Relaxed point defects in Cu2Nb8O21 (C2/m)

Each is one defect in a periodic cell, named by the atoms that it adds and removes. Nearby atoms may have rearranged, and its site needn't be the most stable one. Unless it was free, the lattice is the bulk crystal's, which may come from another functional.

One interstitial B atom (BCu6Nb24O63, charge +2, atomic moments summing to 0.9 μB), loosely relaxed in r2SCAN:
94
Lattice="-1.8122 0 10.0304 10.5738 0 -0.0021 5.2869 9.6492 -0.001" pbc="T T T"
Cu 5.267 4.828 0.019
Cu 5.418 1.647 0.067
Cu 10.713 7.989 0.079
Nb 7.748 0.001 0.55
Nb 2.542 3.247 0.645
Nb 7.822 6.406 0.645
O 15.102 9.641 0.944
O 7.997 2.028 1.049
O 13.256 7.621 1.049
O 2.588 1.172 1.064
O 4.517 3.222 1.081
O 11.245 3.169 1.135
O 7.861 4.365 1.076
O 13.18 5.283 1.075
O 9.806 6.416 1.082
O 5.952 6.479 1.134
O 7.937 8.474 1.061
O 11.167 9.641 1.085
Nb 2.749 0.001 2.645
O 7.859 0.004 2.687
Nb 7.95 3.204 2.728
Nb 13.237 6.446 2.727
O 2.615 3.214 2.771
O 7.897 6.441 2.766
Nb 9.832 0.006 2.92
O 6.357 2.018 3.088
O 9.504 4.408 3.113
O 4.22 5.248 3.13
O 11.655 5.247 3.146
O 11.647 7.629 3.105
O 4.201 1.2 3.16
O 9.526 2 3.171
Nb 4.672 3.239 3.164
O 6.369 4.401 3.166
Nb 9.96 6.418 3.157
O 4.233 7.656 3.16
O 9.49 8.457 3.189
Nb 5.911 0 3.35
O 1.149 1.108 3.405
Nb 11.232 3.239 3.373
Nb 5.941 6.414 3.377
O 6.432 8.54 3.39
B 6.373 9.645 4.5
O 7.941 3.223 4.852
O 2.654 6.412 4.855
O 4.379 3.191 5.021
O 9.659 6.453 5.016
O 5.069 9.643 5.046
O 6.087 0.008 5.128
O 7.627 9.638 5.088
O 11.405 3.23 5.155
O 6.116 6.434 5.158
Nb 8.109 3.225 6.639
Nb 2.82 6.422 6.642
O 7.704 1.186 6.783
O 9.838 2.011 6.84
O 4.543 7.627 6.831
O 12.989 8.469 6.756
Nb 4.115 9.645 6.814
Nb 2.893 -0.001 6.948
O 4.548 1.184 6.879
Nb 4.071 3.226 6.908
O 2.379 4.405 6.891
O 9.818 4.412 6.872
O 4.535 5.227 6.893
O 7.665 5.249 6.863
Nb 9.358 6.416 6.899
O 9.839 8.455 6.893
O 2.398 2.024 6.957
O 7.684 7.63 6.983
Nb 6.146 -0.001 7.242
Nb 0.797 3.22 7.296
O 6.136 3.211 7.261
Nb 6.085 6.429 7.295
O 11.42 6.434 7.257
O 6.133 9.646 7.344
O 4.131 9.648 8.829
O 6.155 1.168 8.895
O 8.108 3.226 8.897
O 2.81 6.416 8.901
O 11.468 8.481 8.894
O 2.727 0.004 8.972
O 0.77 2.056 8.961
O 4.215 3.198 8.957
O 0.789 4.392 8.952
O 6.121 5.258 8.95
O 9.497 6.45 8.953
O 6.017 7.592 8.962
Nb 0.797 0 9.379
Nb 6.233 3.214 9.366
Nb 11.51 6.432 9.365
Cu 3.489 8.026 9.95
Cu 8.788 1.617 9.98
Cu 8.688 4.819 10.015

One interstitial B atom (BCu16Nb64O168, charge +3), relaxed in r2SCAN:
249
Lattice="-8.7616 0 -10.0284 -12.386 0 10.0325 -1.8122 12.8655 10.0304" pbc="T T T"
O -9.478 0.009 -8.939
Nb -9.369 0.004 -6.857
O -7.67 1.198 -6.883
O -9.821 2.023 -6.872
O -11.388 3.234 -5.136
O -9.63 0 -4.994
O -9.622 6.374 -5.011
O -7.941 3.209 -4.876
Nb -16.472 0.008 -3.357
O -4.176 1.19 -3.338
Nb -11.232 3.216 -3.347
Nb -9.968 6.409 -3.158
O -14.786 1.205 -3.145
O -11.667 1.194 -3.138
O -9.517 2.013 -3.132
O -6.355 2.015 -3.11
O -9.517 4.402 -3.133
O -6.395 4.41 -3.143
O -11.663 5.257 -3.106
Nb -13.233 0.001 -2.755
O -13.216 3.231 -2.762
O -7.93 6.429 -2.763
Nb -2.722 0.063 -2.693
Nb -7.963 3.202 -2.735
O -11.243 9.687 -1.204
O -16.558 0.021 -1.088
O -5.961 0.018 -1.104
O -13.242 1.171 -1.072
O -2.866 1.178 -1.065
O -7.959 2.045 -1.064
O -15.127 3.226 -1.073
O -11.269 3.225 -1.101
O -4.591 3.238 -1.102
O -7.971 4.38 -1.077
O -13.271 5.272 -1.073
O -9.873 6.47 -1.104
O -13.086 7.605 -1.106
O -7.97 8.499 -1.099
Nb -7.861 6.427 -0.658
Nb -18.416 0.012 -0.624
Nb -13.145 3.225 -0.637
Cu -15.97 1.641 -0.063
Cu -10.543 1.615 -0.022
Cu -5.364 1.622 -0.003
Cu -15.887 4.844 -0.011
Cu -10.543 4.814 0.01
Cu -5.324 4.839 -0.008
Cu -10.489 8.018 0.049
Cu -10.555 11.243 0.038
Nb -18.604 3.222 0.646
Nb -13.263 6.431 0.641
Nb -8.051 9.647 0.635
Nb -2.711 0.004 0.661
Nb -8.034 3.214 0.66
O -15.143 0.007 1.069
O -18.503 1.164 1.082
O -7.98 1.16 1.102
O -13.146 2.043 1.093
O -2.621 2.059 1.081
O -16.594 3.189 1.078
O -9.913 3.19 1.134
O -6.033 3.212 1.08
O -13.193 4.378 1.081
O -7.941 5.264 1.074
O -11.28 6.398 1.095
O -15.142 6.45 1.086
O -4.608 6.457 1.108
O -7.923 7.597 1.065
O -13.131 8.487 1.055
O -9.939 9.64 1.096
O -13.172 10.81 1.057
O -11.238 0.022 1.166
Nb -18.474 6.437 2.74
Nb -7.898 6.426 2.737
Nb -13.174 9.649 2.74
O -7.949 9.644 2.736
O -18.512 3.22 2.756
Nb -13.18 3.217 2.754
O -7.947 3.207 2.766
Nb -2.61 3.22 2.752
O -13.21 6.424 2.759
O -13.215 12.863 2.767
Nb -15.254 -0.001 3.138
O -6.347 1.197 3.122
O -4.193 2.024 3.147
Nb -16.464 3.228 3.135
Nb -5.881 3.216 3.142
O -14.765 4.39 3.116
O -11.628 4.383 3.145
O -4.197 4.403 3.14
O -1.056 4.419 3.128
O -16.909 5.245 3.114
O -9.476 5.243 3.14
O -6.346 5.237 3.118
O -20.053 5.251 3.141
O -16.911 7.636 3.139
O -6.315 7.636 3.107
O -14.756 8.456 3.11
Nb -16.451 9.646 3.131
Nb -5.88 9.625 3.081
O -14.763 10.838 3.115
O -9.49 11.666 3.123
O -16.926 1.181 3.176
O -9.511 1.174 3.243
O -14.772 1.989 3.155
Nb -11.165 6.428 3.158
O -9.476 7.624 3.151
O -11.632 8.44 3.172
O -11.637 10.844 3.162
O -11.668 1.974 3.288
Nb -15.194 6.436 3.344
O -4.138 8.488 3.316
Nb -20.491 3.23 3.369
Nb -9.913 3.21 3.377
Nb -4.62 6.432 3.363
Nb -9.921 9.64 3.373
O -7.869 0.015 4.893
O -13.262 3.23 4.9
O -18.494 6.444 4.874
O -7.892 6.444 4.883
O -13.21 9.644 4.878
O -7.947 12.836 4.886
O -16.799 3.248 4.993
O -6.229 3.223 5.012
O -11.474 6.368 5.029
O -16.763 9.666 5.008
O -6.236 9.691 4.98
O -15.043 6.428 5.133
O -15.049 12.856 5.14
O -9.72 3.283 5.161
O -4.515 6.362 5.153
O -9.743 9.666 5.156
O -11.301 1.983 6.689
Nb -13.067 3.215 6.679
Nb -18.339 6.435 6.662
Nb -7.768 6.444 6.676
O -2.922 7.644 6.694
Nb -13.04 9.644 6.664
Nb -7.763 12.857 6.668
O -21.901 8.445 6.836
Nb -6.498 9.647 6.819
Nb -2.44 9.573 6.82
O -8.191 2.011 6.948
Nb -17.083 3.238 6.874
Nb -6.495 3.219 6.885
O -8.189 4.404 6.902
O -16.627 5.242 6.868
O -13.493 5.235 6.903
O -6.057 5.248 6.911
Nb -11.8 6.43 6.895
O -16.618 7.631 6.886
O -13.485 7.617 6.884
O -6.039 7.647 6.916
O -11.327 8.441 6.873
O -18.768 8.462 6.88
O -8.192 8.465 6.892
Nb -17.068 9.644 6.872
O -11.325 10.842 6.897
O -8.176 10.84 6.919
O -18.757 10.856 6.91
O -16.603 11.671 6.896
O -13.474 11.673 6.873
O -6.014 11.676 6.885
Nb -11.789 12.861 6.909
Nb -11.704 0.058 6.989
O -13.487 1.187 6.99
O -11.355 4.376 6.951
O -9.742 0 7.22
O -15.047 3.219 7.271
Nb -9.765 3.239 7.279
Nb -15.069 6.435 7.282
O -9.742 6.421 7.268
Nb -4.499 6.414 7.275
O -15.021 9.644 7.259
O -4.457 9.644 7.258
Nb -20.327 9.671 7.288
Nb -9.779 9.652 7.299
O -9.732 12.862 7.287
O -9.934 2.033 8.932
O -13.11 3.176 8.934
O -18.375 6.445 8.926
O -7.791 6.462 8.927
O -13.063 9.637 8.911
O -16.935 9.651 8.945
O -15.016 11.705 8.934
O -4.356 11.726 8.938
O -9.695 4.371 8.957
O -15.079 5.269 8.953
O -11.658 6.406 8.953
O -15.039 7.594 8.958
O -9.782 8.484 8.954
O -6.347 9.683 8.961
O -20.319 10.845 8.959
O -9.749 10.819 8.965
O -11.669 12.859 8.964
Nb -14.993 3.236 9.392
Nb -9.662 6.432 9.386
Nb -14.936 9.636 9.365
Nb -4.437 9.646 9.371
Nb -9.65 12.863 9.401
Cu -12.413 4.827 10.042
Cu -12.389 8.04 10.006
Cu -17.682 8.052 10.015
Cu -7.052 8.055 10.03
Cu -17.643 11.246 9.981
Cu -12.32 11.242 10.04
Cu -7.126 11.283 10.037
Cu -12.513 1.621 10.081
Nb -15.021 12.862 10.647
Nb -15.122 6.432 10.682
Nb -9.839 9.646 10.685
O -11.707 3.23 11.134
O -15.027 4.391 11.112
O -9.731 5.265 11.107
O -13.128 6.469 11.115
O -9.722 7.599 11.109
O -15.049 8.496 11.131
O -18.431 9.647 11.085
O -7.841 9.658 11.099
O -14.897 10.821 11.056
O -20.313 11.706 11.108
O -9.776 11.697 11.13
O -6.396 12.856 11.133
O -11.718 9.636 11.153
Nb -14.991 9.676 12.746
O -15.042 12.834 12.704
O -15.042 6.427 12.797
O -9.757 9.65 12.799
Nb -20.326 12.861 12.782
Nb -9.717 12.863 12.789
O -16.631 10.826 12.895
O -11.323 7.634 13.145
O -13.415 10.833 13.088
Nb -12.994 6.44 13.174
O -18.745 11.672 13.183
O -8.161 11.667 13.154
Nb -13.013 12.86 13.199
O -13.518 8.464 13.342
O -11.309 11.695 13.276
Nb -11.731 9.642 13.4
Nb -6.447 12.864 13.379
O -15.126 10.327 14.975
O -16.431 12.489 14.982
O -13.967 12.53 15.029
O -11.571 9.673 15.191
B -15.23 11.744 15.306
O -15.305 11.695 16.822
O -13.149 10.84 16.963
O -13.539 12.822 18.969

One interstitial F atom (Cu6FNb24O63, charge -1), loosely relaxed in r2SCAN:
94
Lattice="-1.8122 0 10.0304 10.5738 0 -0.0021 5.2869 9.6492 -0.001" pbc="T T T"
Nb 7.83 0.005 0.627
Nb 2.575 3.23 0.625
Nb 7.95 6.435 0.644
O 2.752 5.27 1.047
O 5.966 0.023 1.091
O 2.64 1.179 1.067
O 7.932 2.051 1.06
O 4.561 3.196 1.071
O 11.258 3.235 1.077
O 8.043 4.37 1.067
O 6.027 6.405 1.076
O 9.894 6.466 1.131
O 13.129 7.608 1.053
O 7.923 8.507 1.088
O 15.125 9.648 1.061
Nb 2.668 0.025 2.743
O 7.923 0.013 2.745
O 2.638 3.227 2.749
Nb 7.968 3.214 2.73
O 7.924 6.424 2.689
Nb 13.204 6.438 2.712
O 11.653 5.235 2.998
O 4.227 7.64 3.047
O 1.088 1.199 3.129
O 4.222 1.213 3.127
O 6.374 2.038 3.094
O 9.529 2.044 3.097
Nb 4.692 3.241 3.119
O 6.39 4.413 3.126
O 4.227 5.243 3.12
O 11.653 7.641 3.138
Nb 15.267 9.648 3.128
O 9.476 4.454 3.241
O 6.386 8.46 3.158
O 9.506 8.476 3.18
Nb 5.944 0.006 3.337
Nb 11.227 3.252 3.331
Nb 5.927 6.439 3.323
Nb 9.906 6.464 3.37
O 2.629 0.038 4.898
O 7.925 3.153 4.869
O 2.713 6.437 4.86
F 8.462 6.899 4.883
O 9.631 0.011 4.985
O 4.395 3.217 5.011
O 6.111 0.061 5.126
O 11.396 3.213 5.117
O 10.595 6.181 5.127
O 5.987 6.423 5.125
Nb 8.092 3.221 6.658
Nb 2.815 6.433 6.657
Nb 9.416 6.426 6.691
Nb 8.087 9.637 6.682
O 2.366 4.409 6.843
O 7.671 5.252 6.774
O 9.831 8.432 6.769
O 4.509 1.188 6.908
O 7.658 1.19 6.9
O 2.372 2.029 6.895
O 9.814 2.011 6.86
Nb 4.055 3.226 6.869
O 9.809 4.395 6.878
O 4.521 7.632 6.859
O 12.933 8.461 6.866
Nb 4.056 9.638 6.877
O 4.517 5.233 6.963
O 7.657 7.65 7.037
O 0.815 0.001 7.262
Nb 6.072 0.012 7.267
Nb 0.786 3.211 7.273
O 6.117 3.221 7.253
Nb 6.107 6.442 7.278
O 11.436 6.44 7.32
O 9.477 6.402 8.817
O -1.114 0.034 8.93
O 2.761 0.001 8.934
O 6.111 1.177 8.937
O 0.785 2.046 8.943
O 4.209 3.231 8.944
O 8.08 3.206 8.898
O 0.863 4.37 8.93
O 6.247 5.275 8.932
O 2.754 6.469 8.929
O 11.294 8.506 8.926
O 5.944 7.606 8.961
Nb 6.215 3.223 9.37
Nb 11.434 6.442 9.358
Nb 6.154 9.642 9.384
Cu 3.479 1.61 10.016
Cu 8.717 1.622 10.018
Cu 3.663 4.838 10.026
Cu 8.932 4.872 10.026
Cu 3.348 8.041 10.005
Cu 8.576 8.021 10.016

One interstitial F atom (Cu6FNb24O63, charge +1), loosely relaxed in r2SCAN:
94
Lattice="-1.8122 0 10.0304 10.5738 0 -0.0021 5.2869 9.6492 -0.001" pbc="T T T"
Cu 5.253 1.644 0.022
Cu 10.422 4.758 0.04
Cu 10.002 8.29 0.424
Nb 2.563 3.246 0.643
Nb 7.85 6.402 0.642
Nb 13.094 9.592 0.661
O 13.176 5.309 1.048
O 9.889 0.047 1.077
O 2.624 1.172 1.085
O 8.014 2.03 1.072
O 4.581 3.238 1.083
O 11.266 3.214 1.091
O 7.918 4.364 1.063
O 9.88 6.383 1.079
O 5.992 6.525 1.062
O 13.483 7.611 1.112
O 8.115 8.487 1.068
O 5.959 0.235 1.225
Nb 8.003 3.193 2.746
O 2.662 3.251 2.745
O 7.957 6.439 2.747
Nb 13.292 6.437 2.748
Nb 2.717 0.041 2.777
O 7.957 0.002 2.757
Nb -0.541 0.002 3.111
O 9.566 2.03 3.13
O 9.532 4.426 3.13
O 4.283 5.26 3.078
O 11.689 5.256 3.136
O 11.705 7.64 3.092
O 6.435 8.466 3.067
O 1.143 1.197 3.202
O 4.243 1.235 3.178
O 6.41 2.05 3.177
Nb 4.735 3.245 3.15
O 6.424 4.422 3.155
Nb 10.008 6.438 3.188
O 4.272 7.652 3.226
O 9.554 8.469 3.166
Nb 5.979 0.019 3.381
Nb 11.265 3.232 3.364
Nb 5.987 6.451 3.367
O 7.968 3.175 4.879
O 2.682 6.366 4.874
O 7.974 9.606 4.926
O 9.692 0.057 4.983
O 4.361 3.268 5.001
O 9.733 6.442 5.034
O 0.848 3.216 5.144
O 6.14 6.47 5.15
O 6.09 0.019 5.174
Nb 8.113 3.204 6.664
Nb 2.828 6.418 6.665
O 12.976 8.459 6.692
Nb 8.122 9.644 6.719
O 9.834 4.385 6.813
O 7.654 5.225 6.843
Nb 4.079 9.642 6.818
O 4.54 1.182 6.871
O 7.663 1.192 6.937
O 2.373 2.018 6.908
O 9.82 2.007 6.881
Nb 4.067 3.185 6.865
O 2.386 4.4 6.867
O 4.549 5.216 6.904
Nb 9.336 6.407 6.919
O 4.534 7.615 6.875
O 7.679 7.618 6.976
O 9.844 8.432 7.025
Nb 0.797 3.233 7.289
O 6.111 3.185 7.277
Nb 6.076 6.421 7.299
O 11.412 6.477 7.287
O 6.105 9.636 7.266
Nb 11.425 9.612 7.292
O -1.13 0.016 8.921
O 2.693 0.146 8.947
O 8.057 3.167 8.922
O 9.498 6.023 8.859
O 2.788 6.337 8.93
O 5.95 1.107 8.978
O 0.725 2.078 8.965
O 4.177 3.237 8.951
O 0.928 4.393 8.958
O 6.149 5.243 8.957
O 6.023 7.59 8.973
O 12.051 8.53 8.971
Nb 0.797 0.031 9.368
Nb 6.147 3.171 9.375
Nb 11.378 6.505 9.363
F 9.933 8.189 9.645
Cu 3.265 8.009 9.943
Cu 8.636 1.604 10.025
Cu 3.322 4.803 9.981

One interstitial F atom (Cu6FNb24O63, atomic moments summing to 1 μB), loosely relaxed in r2SCAN:
94
Lattice="-1.8122 0 10.0304 10.5738 0 -0.0021 5.2869 9.6492 -0.001" pbc="T T T"
Cu 5.256 1.661 0.017
Cu 10.45 4.745 0.034
Cu 10.008 8.279 0.429
Nb 2.564 3.249 0.641
Nb 7.855 6.397 0.646
Nb 13.095 9.597 0.655
O 9.88 0.051 1.09
O 2.625 1.175 1.088
O 8.001 2.027 1.081
O 4.571 3.244 1.093
O 11.273 3.208 1.101
O 7.899 4.361 1.07
O 13.16 5.311 1.052
O 9.867 6.368 1.095
O 6 6.527 1.077
O 13.486 7.611 1.11
O 8.1 8.49 1.073
O 5.961 0.22 1.224
Nb 7.995 3.192 2.744
Nb 13.289 6.436 2.745
Nb 2.713 0.039 2.773
O 7.952 0 2.762
O 2.658 3.251 2.753
O 7.953 6.437 2.756
Nb -0.546 0.003 3.103
O 9.559 2.03 3.138
Nb 4.729 3.243 3.148
O 9.528 4.422 3.133
O 4.278 5.261 3.081
O 11.687 5.254 3.147
O 11.7 7.636 3.089
O 6.431 8.465 3.08
O 1.139 1.197 3.202
O 4.24 1.231 3.179
O 6.404 2.047 3.181
O 6.419 4.42 3.167
Nb 10.005 6.433 3.186
O 4.269 7.649 3.226
O 9.549 8.466 3.169
Nb 5.975 0.016 3.375
Nb 11.261 3.23 3.359
Nb 5.982 6.449 3.365
O 7.963 3.176 4.879
O 2.683 6.37 4.875
O 7.971 9.607 4.927
O 9.686 0.05 4.984
O 4.359 3.269 5.003
O 9.725 6.443 5.036
O 0.847 3.213 5.142
O 6.092 0.01 5.17
O 6.137 6.468 5.151
Nb 8.113 3.205 6.667
Nb 2.83 6.42 6.67
O 12.98 8.458 6.692
Nb 8.124 9.646 6.723
O 9.833 4.387 6.806
O 7.655 5.227 6.843
Nb 4.082 9.644 6.822
O 4.542 1.182 6.859
O 7.663 1.192 6.932
O 2.374 2.02 6.907
O 9.82 2.009 6.875
Nb 4.069 3.188 6.875
O 2.385 4.403 6.862
O 4.549 5.219 6.9
Nb 9.34 6.409 6.925
O 4.537 7.614 6.876
O 7.679 7.619 6.976
O 9.844 8.435 7.022
Nb 0.797 3.234 7.289
O 6.115 3.188 7.271
Nb 6.078 6.419 7.302
O 11.414 6.483 7.278
O 6.107 9.637 7.261
Nb 11.426 9.615 7.296
O -1.117 0.01 8.916
O 2.698 0.152 8.939
O 4.191 3.24 8.943
O 8.056 3.168 8.909
O 9.507 6.026 8.858
O 2.783 6.337 8.914
O 5.939 1.11 8.969
O 0.723 2.078 8.96
O 0.915 4.393 8.95
O 6.146 5.247 8.955
O 6.033 7.591 8.975
O 12.063 8.545 8.968
Nb 0.812 0.034 9.369
Nb 6.162 3.17 9.378
Nb 11.398 6.51 9.359
F 9.944 8.189 9.633
Cu 3.3 8.018 9.944
Cu 8.638 1.604 10.014
Cu 3.33 4.805 9.98

One interstitial Cl atom (ClCu6Nb24O63, charge -1), loosely relaxed in r2SCAN:
94
Lattice="-1.8122 0 10.0304 10.5738 0 -0.0021 5.2869 9.6492 -0.001" pbc="T T T"
Cu 10.678 1.629 0.032
Cu 5.169 4.835 0.026
Cu 5.332 8.077 0.066
Cu 10.863 8.073 0.078
Nb 7.765 6.448 0.638
Nb 2.498 3.265 0.664
Nb 13.196 9.638 0.65
O 9.66 6.148 1.033
O 13.736 7.623 0.993
O 6.042 0.201 1.065
O 2.542 1.173 1.099
O 8.097 2.068 1.088
O 4.495 3.237 1.067
O 7.663 4.364 1.09
O 13.047 5.33 1.058
O 5.896 6.491 1.135
O 8.063 8.489 1.084
O 9.901 0.132 1.158
O 11.208 3.206 1.15
O 11.514 7.392 1.966
Nb 2.677 0.022 2.748
Nb 7.958 3.254 2.743
O 7.893 6.487 2.74
Nb 13.206 6.542 2.741
O 2.601 3.283 2.764
O 13.178 9.63 2.773
O 4.229 5.29 2.914
O 6.338 2.114 3.006
Nb 10.003 6.464 3.012
O 4.178 1.279 3.094
Nb 4.662 3.313 3.136
O 9.496 4.439 3.084
O 6.367 8.489 3.098
Nb 9.985 0.046 3.168
O 1.106 1.22 3.233
O 9.498 2.047 3.226
O 9.581 8.514 3.152
O 6.367 4.453 3.273
O 11.658 5.273 3.26
O 4.191 7.68 3.299
Nb 5.918 0.148 3.362
Nb 11.213 3.255 3.388
Nb 5.92 6.468 3.372
Cl 11.803 7.713 4.505
O 7.922 3.181 4.898
O 2.971 6.048 4.944
O 9.431 6.355 4.933
O 7.956 9.631 4.888
O 4.338 3.239 5.011
O 9.67 0.039 5.063
O 6.016 0.527 5.143
O 11.37 3.251 5.181
O 6.079 6.468 5.168
Nb 8.089 3.206 6.689
Nb 2.856 6.377 6.712
Nb 8.093 9.624 6.682
O 2.346 2.009 6.848
Nb 9.365 6.418 6.776
O 9.867 8.45 6.758
O 12.934 8.453 6.849
O 9.817 2.002 6.946
Nb 4.054 3.194 6.9
O 9.79 4.395 6.866
O 7.641 5.224 6.896
O 4.523 7.604 6.919
O 7.682 7.622 6.92
Nb 4.063 9.619 6.91
O 4.462 1.18 7.017
O 7.69 1.181 6.968
O 2.391 4.372 7.005
O 4.566 5.188 6.982
O 11.396 6.394 7.213
Nb 6.075 0.051 7.28
Nb 0.777 3.205 7.309
O 6.107 3.167 7.276
Nb 6.099 6.423 7.314
O 6.12 9.627 7.294
O 8.058 3.213 8.925
O 2.754 6.36 8.901
O 9.47 6.481 8.919
O 11.351 8.496 8.917
O 6.12 1.163 8.982
O 0.891 2.054 8.976
O 4.193 3.191 8.966
O 11.262 4.384 8.958
O 6.104 5.258 8.974
O 6.098 7.6 8.962
O 4.195 9.629 8.983
O 8.082 9.581 8.952
Nb 6.171 3.214 9.415
Nb 11.438 6.451 9.369
Nb 6.212 9.645 9.404
Cu 8.687 4.809 9.913
Cu 3.348 1.635 9.984

One interstitial Cl atom (ClCu6Nb24O63, charge +1), loosely relaxed in r2SCAN:
94
Lattice="-1.8122 0 10.0304 10.5738 0 -0.0021 5.2869 9.6492 -0.001" pbc="T T T"
Cu 10.715 1.608 0.043
Cu 5.304 4.915 0.031
Cu 5.288 8.035 0.001
Cl 5.582 1.268 0.645
Nb 7.985 0.005 0.674
Nb 2.5 3.211 0.707
Nb 7.815 6.394 0.687
O 2.676 1.145 1.103
O 8.246 2.065 1.098
O 4.483 3.489 1.136
O 7.79 4.35 1.107
O 13.082 5.274 1.111
O 9.823 6.313 1.123
O 13.343 7.583 1.107
O 7.984 8.447 1.116
O 15.178 9.586 1.107
O 11.207 3.176 1.161
O 5.947 6.461 1.161
O 11.312 9.122 1.15
O 7.931 0.026 2.756
O 2.627 3.198 2.786
Nb 8 3.207 2.776
O 7.923 6.417 2.793
Nb 13.266 6.419 2.78
Nb 7.98 9.631 2.765
Nb 4.728 3.218 3.103
O 9.524 4.402 3.141
O 1.116 1.173 3.174
O 4.257 1.196 3.177
O 6.419 2.012 3.171
O 9.547 2.004 3.242
O 6.388 4.388 3.224
O 4.23 5.244 3.179
O 11.672 5.228 3.215
Nb 9.997 6.426 3.177
O 4.226 7.645 3.215
O 11.695 7.606 3.216
O 9.536 8.444 3.198
O 6.395 8.451 3.163
Nb 4.715 9.645 3.21
Nb 11.243 3.203 3.407
Nb 5.948 6.43 3.399
Nb 11.245 9.626 3.43
O 7.977 3.193 4.893
O 2.652 6.41 4.928
O 7.946 9.636 4.903
O 9.662 0.007 5.05
O 4.31 3.239 4.985
O 9.637 6.398 5.025
O 0.849 3.196 5.199
O 6.099 6.445 5.181
O 11.394 9.643 5.199
Nb 8.104 3.198 6.679
Nb 2.799 6.422 6.711
Nb 8.085 9.603 6.688
Nb 4.123 3.241 6.816
O 7.659 1.174 6.898
O 9.815 4.404 6.858
O 4.547 5.237 6.898
O 7.659 5.225 6.861
Nb 9.338 6.417 6.891
O 4.502 7.618 6.884
O 7.642 7.598 6.917
O 9.807 8.431 6.891
O 12.922 8.443 6.941
Nb 4.049 9.623 6.911
O 4.517 1.181 6.96
O 2.393 2.008 6.951
O 9.828 2.002 6.959
O 2.398 4.39 6.953
Nb 0.759 3.248 7.298
O 6.136 3.194 7.262
Nb 6.075 6.417 7.313
O 11.387 6.408 7.297
O 6.086 9.627 7.284
Nb 11.362 9.637 7.339
Cu 2.924 2.109 8.943
O 8.128 3.214 8.899
O 4.292 3.443 8.937
O 9.462 6.334 8.947
O 7.951 9.324 8.888
O -1.132 0.027 8.97
O 6.182 1.172 8.986
O 0.919 2.019 8.994
O 11.315 4.355 8.994
O 6.252 5.262 8.977
O 2.744 6.444 8.959
O 5.892 7.552 8.992
O 11.299 8.48 8.997
Nb 6.266 3.208 9.412
Nb 11.439 6.418 9.422
Nb 6.14 9.578 9.413
Cu 8.619 4.761 10.023
Cu 8.671 7.821 10.001

One interstitial Cl atom (ClCu6Nb24O63, atomic moments summing to 0.9 μB), loosely relaxed in r2SCAN:
94
Lattice="-1.8122 0 10.0304 10.5738 0 -0.0021 5.2869 9.6492 -0.001" pbc="T T T"
Cu 5.172 1.613 0.039
Cu 5.344 4.839 0.046
Cu 10.663 7.996 0.056
Nb 7.866 6.404 0.628
Nb 13.114 9.644 0.613
Nb 2.625 3.211 0.657
O 2.888 1.155 1.035
O 7.913 8.463 1.034
O 15.104 9.633 1.021
O 5.955 0.011 1.085
O 7.962 2.033 1.072
O 4.584 3.247 1.103
O 11.28 3.261 1.121
O 7.975 4.368 1.087
O 13.264 5.268 1.074
O 5.988 6.428 1.105
O 9.857 6.406 1.079
O 13.183 7.595 1.06
Nb 8.008 9.596 2.64
Nb 7.943 3.202 2.74
Nb 13.271 6.426 2.731
O 13.208 9.643 2.73
O 1.043 1.181 2.781
O 2.654 3.198 2.771
O 7.94 6.438 2.754
O 9.569 8.436 3.001
O 6.375 2.011 3.122
Nb 9.998 6.42 3.138
O 4.249 7.625 3.074
O 6.395 8.475 3.118
Nb 15.264 9.646 3.059
O 4.22 1.177 3.193
O 9.505 2.024 3.168
Nb 4.68 3.212 3.223
O 6.392 4.404 3.154
O 9.514 4.412 3.175
O 4.246 5.236 3.165
O 11.678 5.218 3.151
O 11.693 7.6 3.162
Nb 11.206 3.218 3.263
Nb 11.239 9.636 3.341
Nb 5.965 6.434 3.353
O 7.924 3.204 4.868
O 2.692 6.422 4.86
O 8.111 9.301 4.887
O 9.656 6.533 5.002
O 4.399 9.626 4.952
Cl 2.063 1.167 5.076
O 0.914 3.076 5.11
O 4.434 3.23 5.072
O 6.122 6.459 5.143
O 11.363 9.617 5.132
Nb 8.112 3.215 6.652
Nb 2.818 6.407 6.651
O 4.517 1.19 6.838
O 9.828 2.003 6.787
O 2.367 4.382 6.789
O 9.844 4.416 6.839
O 7.677 5.241 6.826
O 4.533 7.613 6.827
O 12.945 8.446 6.809
Nb 4.064 9.625 6.81
O 7.669 1.189 6.858
Nb 9.363 6.415 6.876
Nb 4.073 3.228 6.983
O 4.534 5.232 6.96
O 7.687 7.619 6.978
O 9.841 8.434 6.992
Nb 8.155 9.634 7.008
O 0.811 0.002 7.307
Nb 0.777 3.187 7.324
O 6.146 3.208 7.284
Nb 6.089 6.427 7.288
O 11.421 6.418 7.26
Nb 11.401 9.645 7.265
O 2.45 2.101 7.511
O 6.063 1.161 8.929
O 8.142 3.191 8.889
O 6.251 5.253 8.949
O 2.804 6.398 8.899
O 9.516 6.407 8.945
O 5.998 7.567 8.948
O 11.491 8.48 8.934
O 4.082 9.561 8.883
O 0.417 2.063 9.014
O 4.298 3.282 9.023
O 0.905 4.36 8.953
O 8.024 9.548 8.984
Nb 0.734 0.007 9.373
Nb 6.266 3.2 9.393
Nb 11.507 6.425 9.372
Cu 8.783 1.593 9.99
Cu 8.779 4.813 9.99
Cu 3.414 7.994 9.981
